Relaxed structures: Fm-3m Al(110) on Pbcn W2C(010)

9 cells of Al(110) on 4 of W2C(010), with [3-3-2] along [100]; the film is strained by +1.6% and −4.5% in the plane and +2.0% along its normal. The learned potential PET-MAD placed the film on the substrate, for up to three pairs of terminations. DFT then relaxed up to 6 Å on each side of the interface, with the rest of the substrate held and the rest of the film rigid, and the same atoms of each slab alone.

The interface (Al81C32W64), relaxed in r2SCAN+rVV10:
177
Lattice="-9.4096 0 0 -4.7048 -10.3883 0 0 0 38.4" pbc="T T F"
C -11.767 -6.493 7.171
C -7.062 -6.493 7.171
C -7.062 -1.299 7.171
C -2.357 -1.299 7.171
W -10.771 -9.992 7.457
W -6.066 -9.992 7.457
W -12.745 -8.196 7.46
W -8.04 -8.196 7.46
W -10.771 -4.798 7.457
W -6.066 -4.798 7.457
W -8.04 -3.002 7.46
W -3.335 -3.002 7.46
C -9.411 -9.094 8.798
C -4.706 -9.094 8.798
W -10.602 -7.379 8.805
W -5.897 -7.379 8.805
W -8.216 -5.614 8.806
W -3.511 -5.614 8.806
C -9.411 -3.9 8.798
C -4.706 -3.9 8.798
W -5.897 -2.185 8.805
W -1.192 -2.185 8.805
W -8.216 -0.419 8.806
W -3.511 -0.419 8.806
W -10.614 -9.963 10.327
W -5.909 -9.963 10.327
W -12.911 -8.221 10.324
W -8.207 -8.221 10.324
C -9.41 -6.496 10.314
C -4.705 -6.496 10.314
W -10.614 -4.769 10.327
W -5.91 -4.769 10.327
W -8.207 -3.027 10.324
W -3.502 -3.027 10.324
C -9.41 -1.302 10.314
C -4.705 -1.302 10.314
W -10.549 -7.368 11.838
W -5.844 -7.368 11.838
W -8.271 -5.619 11.84
W -3.566 -5.619 11.84
W -5.844 -2.174 11.838
W -1.139 -2.174 11.838
W -8.271 -0.424 11.84
W -3.566 -0.424 11.84
C -11.762 -9.09 11.864
C -7.057 -9.09 11.864
C -7.057 -3.896 11.864
C -2.352 -3.896 11.864
W -10.558 -9.972 13.341
W -12.966 -8.206 13.344
C -11.761 -6.495 13.327
C -7.057 -6.492 13.328
W -10.56 -4.778 13.346
W -5.857 -4.772 13.348
W -8.261 -3.015 13.349
W -3.553 -3.016 13.346
C -7.061 -1.296 13.327
C -2.351 -1.299 13.328
W -5.858 -9.969 13.353
W -8.256 -8.214 13.354
C -9.424 -9.088 14.878
C -4.697 -9.09 14.877
W -10.636 -7.373 14.9
W -5.912 -7.366 14.882
W -8.202 -5.619 14.882
W -3.487 -5.614 14.891
C -9.417 -3.894 14.871
C -4.704 -3.894 14.874
W -5.919 -2.173 14.884
W -1.218 -2.169 14.892
W -8.186 -0.418 14.902
W -3.499 -0.417 14.88
W -8.197 -8.192 16.324
W -5.917 -4.782 16.337
W -8.204 -3.019 16.339
W -3.503 -3.007 16.348
W -10.629 -9.956 16.363
W -5.907 -9.969 16.35
W -12.905 -8.221 16.363
C -9.429 -6.492 16.4
C -4.689 -6.488 16.388
W -10.623 -4.764 16.35
C -9.397 -1.292 16.402
C -4.72 -1.293 16.387
C -7.054 -9.08 17.926
W -10.635 -7.358 17.934
W -5.886 -7.395 17.888
W -8.225 -5.579 17.899
W -3.482 -5.62 17.915
C -7.05 -3.886 17.945
W -5.935 -2.162 17.902
W -1.211 -2.198 17.896
W -8.203 -0.422 17.94
W -3.501 -0.39 17.872
C -11.774 -9.088 17.994
C -2.365 -3.897 17.966
Al -5.768 -10.054 19.243
Al -8.361 -8.09 19.16
Al -5.748 -4.875 19.17
Al -8.339 -2.921 19.224
Al -3.694 -2.91 19.187
Al -10.45 -9.988 19.256
Al -13.026 -8.135 19.295
Al -10.494 -4.873 19.258
Al -5.876 -7.405 20.527
Al -8.158 -5.55 20.542
Al -3.422 -0.413 20.513
Al -1.202 -2.245 20.55
Al -5.974 -1.952 20.632
Al -3.562 -5.643 20.715
Al -10.604 -7.298 20.86
Al -8.279 -0.319 20.882
Al -8.143 -8.29 21.755
Al -5.876 -4.503 21.798
Al -3.59 -2.889 21.856
Al -8.19 -3.015 21.983
Al -10.565 -9.81 22.104
Al -10.852 -4.584 22.079
Al -13.059 -8.161 22.204
Al -0.667 -1.167 22.85
Al -6.099 -6.941 23.029
Al -8.786 -5.912 22.995
Al -3.34 -0.259 23.074
Al -5.69 -1.966 23.449
Al -3.874 -5.324 23.601
Al -11.081 -7.121 23.939
Al -7.812 -0.036 24.01
Al -5.723 -9.312 24.203
Al -6.771 -4.612 24.284
Al -9.449 -3.531 24.275
Al -2.65 -2.524 24.282
Al -8.407 -8.214 24.352
Al -10.47 -9.325 25.689
Al -13.084 -8.171 25.689
Al -6.288 -7.017 25.689
Al -8.902 -5.862 25.689
Al -11.515 -4.708 25.689
Al -4.72 -3.554 25.689
Al -7.333 -2.4 25.689
Al -9.947 -1.246 25.689
Al -3.151 -0.091 25.689
Al -5.764 -9.324 27.142
Al -8.377 -8.169 27.142
Al -10.991 -7.015 27.142
Al -4.195 -5.861 27.142
Al -6.809 -4.707 27.142
Al -9.423 -3.552 27.142
Al -2.627 -2.398 27.142
Al -5.241 -1.244 27.142
Al -7.855 -0.09 27.142
Al -10.468 -9.324 28.551
Al -13.082 -8.17 28.551
Al -6.286 -7.015 28.551
Al -8.9 -5.861 28.551
Al -11.514 -4.707 28.551
Al -4.718 -3.553 28.551
Al -7.332 -2.398 28.551
Al -9.945 -1.244 28.551
Al -3.15 -0.09 28.551
Al -5.764 -9.322 30.02
Al -8.378 -8.168 30.02
Al -10.992 -7.013 30.02
Al -4.196 -5.859 30.02
Al -6.81 -4.705 30.02
Al -9.424 -3.55 30.02
Al -2.628 -2.396 30.02
Al -5.242 -1.242 30.02
Al -7.855 -0.088 30.02
Al -10.469 -9.323 31.395
Al -13.083 -8.169 31.395
Al -6.287 -7.014 31.395
Al -8.901 -5.86 31.395
Al -11.514 -4.706 31.395
Al -4.719 -3.552 31.395
Al -7.332 -2.397 31.395
Al -9.946 -1.243 31.395
Al -3.15 -0.089 31.395

The strained slab of Fm-3m Al(110) alone (Al81), relaxed in r2SCAN+rVV10:
81
Lattice="-9.4096 0 0 -4.7048 -10.3883 0 0 0 25.6" pbc="T T F"
Al -7.775 -10.368 7.049
Al -10.389 -9.214 7.049
Al -13.003 -8.06 7.049
Al -6.207 -6.906 7.049
Al -8.821 -5.752 7.049
Al -11.434 -4.597 7.049
Al -4.639 -3.443 7.049
Al -7.253 -2.289 7.049
Al -9.866 -1.135 7.049
Al -12.48 -10.368 8.439
Al -5.684 -9.214 8.439
Al -8.298 -8.06 8.439
Al -10.912 -6.906 8.439
Al -4.116 -5.752 8.439
Al -6.73 -4.597 8.439
Al -9.344 -3.443 8.439
Al -2.548 -2.289 8.439
Al -5.162 -1.135 8.439
Al -7.776 -10.368 9.888
Al -10.39 -9.214 9.888
Al -13.004 -8.06 9.888
Al -6.208 -6.905 9.888
Al -8.822 -5.751 9.888
Al -11.435 -4.597 9.888
Al -4.639 -3.443 9.888
Al -7.253 -2.288 9.888
Al -9.867 -1.134 9.888
Al -12.482 -10.368 11.335
Al -5.686 -9.214 11.335
Al -8.3 -8.059 11.335
Al -10.914 -6.905 11.335
Al -4.118 -5.751 11.335
Al -6.731 -4.597 11.335
Al -9.345 -3.442 11.335
Al -2.549 -2.288 11.335
Al -5.163 -1.134 11.335
Al -7.778 -10.367 12.798
Al -10.392 -9.213 12.798
Al -13.006 -8.059 12.798
Al -6.21 -6.905 12.798
Al -8.823 -5.75 12.798
Al -11.437 -4.596 12.798
Al -4.641 -3.442 12.798
Al -7.255 -2.288 12.798
Al -9.869 -1.133 12.798
Al -12.481 -10.366 14.251
Al -5.686 -9.211 14.251
Al -8.299 -8.057 14.251
Al -10.913 -6.903 14.251
Al -4.117 -5.749 14.251
Al -6.731 -4.595 14.251
Al -9.345 -3.44 14.251
Al -2.549 -2.286 14.251
Al -5.163 -1.132 14.251
Al -7.776 -10.366 15.661
Al -10.39 -9.212 15.661
Al -13.004 -8.058 15.661
Al -6.208 -6.903 15.661
Al -8.822 -5.749 15.661
Al -11.436 -4.595 15.661
Al -4.64 -3.441 15.661
Al -7.254 -2.286 15.661
Al -9.867 -1.132 15.661
Al -12.482 -10.364 17.129
Al -5.686 -9.21 17.129
Al -8.3 -8.055 17.129
Al -10.914 -6.901 17.129
Al -4.118 -5.747 17.129
Al -6.732 -4.593 17.129
Al -9.346 -3.438 17.129
Al -2.55 -2.284 17.129
Al -5.163 -1.13 17.129
Al -7.777 -10.365 18.505
Al -10.391 -9.211 18.505
Al -13.005 -8.057 18.505
Al -6.209 -6.902 18.505
Al -8.823 -5.748 18.505
Al -11.436 -4.594 18.505
Al -4.641 -3.44 18.505
Al -7.254 -2.285 18.505
Al -9.868 -1.131 18.505

The interface (Al81C32W64), relaxed in r2SCAN+rVV10:
177
Lattice="-9.4096 0 0 -4.7048 -10.3883 0 0 0 38.4" pbc="T T F"
C -11.766 -9.095 7.148
C -7.061 -9.095 7.148
C -7.061 -3.901 7.148
C -2.356 -3.901 7.148
W -10.509 -7.53 7.489
W -5.804 -7.53 7.489
W -8.311 -5.47 7.491
W -3.606 -5.47 7.491
W -5.804 -2.336 7.489
W -1.1 -2.336 7.489
W -8.311 -0.276 7.491
W -3.607 -0.276 7.491
W -10.494 -9.988 8.712
W -5.789 -9.988 8.712
W -13.027 -8.201 8.713
W -8.322 -8.201 8.713
C -11.76 -6.498 8.721
C -7.056 -6.498 8.721
W -10.494 -4.794 8.712
W -5.789 -4.794 8.712
W -8.322 -3.007 8.713
W -3.617 -3.007 8.713
C -7.056 -1.304 8.721
C -2.351 -1.304 8.721
C -9.409 -9.094 10.303
C -4.705 -9.094 10.303
W -10.627 -7.353 10.307
W -5.922 -7.353 10.307
W -8.194 -5.641 10.304
W -3.489 -5.641 10.304
C -9.409 -3.899 10.303
C -4.705 -3.899 10.303
W -5.922 -2.159 10.307
W -1.218 -2.159 10.307
W -8.194 -0.447 10.304
W -3.489 -0.447 10.304
W -10.626 -9.963 11.782
W -5.921 -9.963 11.782
W -12.9 -8.222 11.782
W -8.195 -8.222 11.782
C -9.409 -6.495 11.778
C -4.704 -6.495 11.778
W -10.626 -4.769 11.782
W -5.921 -4.769 11.782
W -8.195 -3.028 11.782
W -3.49 -3.028 11.782
C -9.409 -1.301 11.778
C -4.705 -1.301 11.778
C -11.761 -9.091 13.34
C -7.06 -9.094 13.335
W -10.553 -7.371 13.316
W -5.851 -7.376 13.318
W -8.268 -5.616 13.325
W -3.566 -5.607 13.321
C -7.062 -3.897 13.337
C -2.353 -3.893 13.337
W -5.847 -2.184 13.324
W -1.14 -2.181 13.328
W -8.27 -0.415 13.324
W -3.573 -0.415 13.33
W -10.559 -9.963 14.839
W -5.869 -9.965 14.843
W -12.973 -8.214 14.826
W -8.252 -8.223 14.836
C -11.76 -6.491 14.791
C -7.056 -6.493 14.795
W -10.564 -4.758 14.834
W -5.864 -4.762 14.842
W -8.256 -3.029 14.844
W -3.553 -3.028 14.844
C -7.058 -1.298 14.792
C -2.353 -1.305 14.798
W -10.568 -7.35 16.294
W -5.907 -7.35 16.324
W -8.232 -5.635 16.316
W -3.535 -5.634 16.293
W -5.882 -2.151 16.31
W -1.178 -2.15 16.33
W -8.253 -0.448 16.302
W -3.526 -0.443 16.316
C -9.392 -9.086 16.426
C -4.727 -9.094 16.392
C -9.403 -3.89 16.424
C -4.718 -3.898 16.421
W -12.893 -8.138 17.699
W -10.633 -10.024 17.825
W -10.625 -4.862 17.798
W -5.924 -4.864 17.837
W -8.204 -2.948 17.847
W -3.497 -2.938 17.83
W -5.906 -10.002 17.884
W -8.175 -8.142 17.852
C -9.402 -6.507 17.912
C -4.708 -6.523 17.919
C -9.406 -1.287 17.933
C -4.704 -1.285 17.896
Al -10.713 -7.516 19.133
Al -3.499 -5.4 19.11
Al -8.145 -5.555 19.21
Al -5.95 -2.342 19.165
Al -1.23 -2.316 19.191
Al -3.422 -0.316 19.231
Al -8.206 -0.164 19.172
Al -5.87 -7.516 19.305
Al -10.543 -10.044 20.447
Al -10.581 -4.815 20.463
Al -8.216 -3.175 20.621
Al -3.521 -2.901 20.589
Al -8.205 -8.262 20.692
Al -5.926 -4.89 20.721
Al -5.832 -9.952 20.756
Al -3.713 -6.359 21.47
Al -10.585 -7.428 21.716
Al -8.26 -0.719 21.749
Al -5.952 -2.13 21.815
Al -1.095 -2.309 21.923
Al -8.388 -5.705 22.003
Al -3.356 -0.542 22.125
Al -6.101 -7.452 22.275
Al -12.96 -8.649 22.776
Al -11.245 -5.082 22.946
Al -4.427 -4.042 22.869
Al -10.393 -9.826 22.954
Al -5.708 -10.134 23.677
Al -8.137 -8.555 23.94
Al -9.108 -3.875 24.034
Al -6.632 -5.202 24.056
Al -4.046 -6.35 24.21
Al -2.407 -2.734 24.191
Al -5.015 -1.725 24.245
Al -10.767 -7.459 24.307
Al -7.706 -0.609 24.29
Al -10.266 -9.78 25.631
Al -12.88 -8.626 25.631
Al -6.084 -7.471 25.631
Al -8.698 -6.317 25.631
Al -11.312 -5.163 25.631
Al -4.516 -4.008 25.631
Al -7.13 -2.854 25.631
Al -9.744 -1.7 25.631
Al -2.948 -0.546 25.631
Al -5.56 -9.778 27.084
Al -8.174 -8.624 27.084
Al -10.788 -7.47 27.084
Al -3.992 -6.315 27.084
Al -6.606 -5.161 27.084
Al -9.22 -4.007 27.084
Al -2.424 -2.853 27.084
Al -5.037 -1.698 27.084
Al -7.651 -0.544 27.084
Al -10.265 -9.778 28.493
Al -12.879 -8.624 28.493
Al -6.083 -7.47 28.493
Al -8.697 -6.316 28.493
Al -11.31 -5.162 28.493
Al -4.514 -4.007 28.493
Al -7.128 -2.853 28.493
Al -9.742 -1.699 28.493
Al -2.946 -0.544 28.493
Al -5.561 -9.776 29.961
Al -8.175 -8.622 29.961
Al -10.789 -7.468 29.961
Al -3.993 -6.314 29.961
Al -6.606 -5.159 29.961
Al -9.22 -4.005 29.961
Al -2.424 -2.851 29.961
Al -5.038 -1.696 29.961
Al -7.652 -0.542 29.961
Al -10.266 -9.778 31.337
Al -12.879 -8.623 31.337
Al -6.084 -7.469 31.337
Al -8.697 -6.315 31.337
Al -11.311 -5.161 31.337
Al -4.515 -4.006 31.337
Al -7.129 -2.852 31.337
Al -9.743 -1.698 31.337
Al -2.947 -0.544 31.337
